Relaxed structures: F-43m GaSb(110) on F-43m ScNiSb(110)

1 cell of GaSb(110) on 1 of ScNiSb(110), with [1-10] along [1-10]; the film is strained by −0.7% and −0.7% in the plane and +0.5% along its normal. The learned potential PET-MAD placed the film on the substrate, for up to three pairs of terminations. DFT then relaxed up to 6 Å on each side of the interface, with the rest of the substrate held and the rest of the film rigid, and the same atoms of each slab alone.

The interface (11 Ga, 11 Ni, 22 Sb and 11 Sc atoms), relaxed in r2SCAN+rVV10:
55
Lattice="4.2891 0 0 0 6.0657 0 0 0 60.48" pbc="T T F"
Sb 0 3.015 7.401
Sc 0.001 6.031 7.603
Ni 2.144 4.454 7.703
Sb 2.144 0.01 9.683
Ni 0 1.508 9.698
Sc 2.147 3.027 9.653
Sc 0.002 0.001 11.818
Sb 4.288 3.034 11.816
Ni 2.144 4.547 11.818
Sb 2.145 0 13.944
Ni 0 1.516 13.944
Sc 2.145 3.033 13.944
Sc 0 0 16.089
Sb 0 3.033 16.089
Ni 2.145 4.549 16.089
Sb 2.145 0 18.233
Ni 0 1.516 18.233
Sc 2.145 3.033 18.233
Sc 0 0 20.378
Sb 0 3.033 20.378
Ni 2.145 4.549 20.378
Sb 2.145 0 22.522
Ni 0 1.516 22.522
Sc 2.145 3.033 22.522
Sb 0 3.034 24.66
Ni 2.144 4.55 24.658
Sc 4.289 6.063 24.651
Sb 2.144 0.005 26.776
Ni 4.288 1.512 26.801
Sc 2.144 3.03 26.809
Sb 4.288 3.083 28.932
Ni 2.144 4.583 28.89
Sc 4.288 6.06 28.888
Sb 2.143 5.965 31.046
Ga 4.288 1.6 31.194
Sb 4.288 3.054 33.341
Ga 2.143 4.579 33.277
Ga 4.287 1.511 35.484
Sb 2.143 6.056 35.465
Sb 4.287 3.028 37.641
Ga 2.143 4.556 37.642
Ga 4.287 1.523 39.812
Sb 2.142 6.061 39.812
Sb 4.287 3.028 41.982
Ga 2.143 4.556 41.983
Ga 4.287 1.523 44.153
Sb 2.142 6.061 44.153
Sb 4.287 3.028 46.323
Ga 2.143 4.556 46.324
Ga 0 1.508 48.475
Sb 2.144 6.039 48.514
Sb 4.287 3.042 50.626
Ga 2.145 4.588 50.762
Ga 4.283 1.064 52.329
Sb 2.139 5.846 53.115

The strained slab of F-43m GaSb(110) alone (11 Ga and 11 Sb atoms), relaxed in r2SCAN+rVV10:
22
Lattice="4.2891 0 0 0 6.0657 0 0 0 35.84" pbc="T T F"
Sb 2.136 5.844 6.787
Ga 4.281 1.063 7.571
Ga 2.142 4.588 9.14
Sb 4.285 3.042 9.274
Ga 4.287 1.509 11.428
Sb 2.141 6.04 11.389
Sb 4.284 3.027 13.58
Ga 2.14 4.555 13.58
Ga 4.285 1.522 15.75
Sb 2.14 6.06 15.75
Sb 4.284 3.027 17.92
Ga 2.14 4.555 17.921
Ga 4.285 1.522 20.091
Sb 2.14 6.06 20.091
Sb 4.284 3.027 22.261
Ga 2.14 4.555 22.262
Ga 4.287 1.507 24.413
Sb 2.142 6.038 24.453
Sb 4.285 3.042 26.564
Ga 2.143 4.587 26.701
Ga 4.28 1.063 28.267
Sb 2.136 5.845 29.053
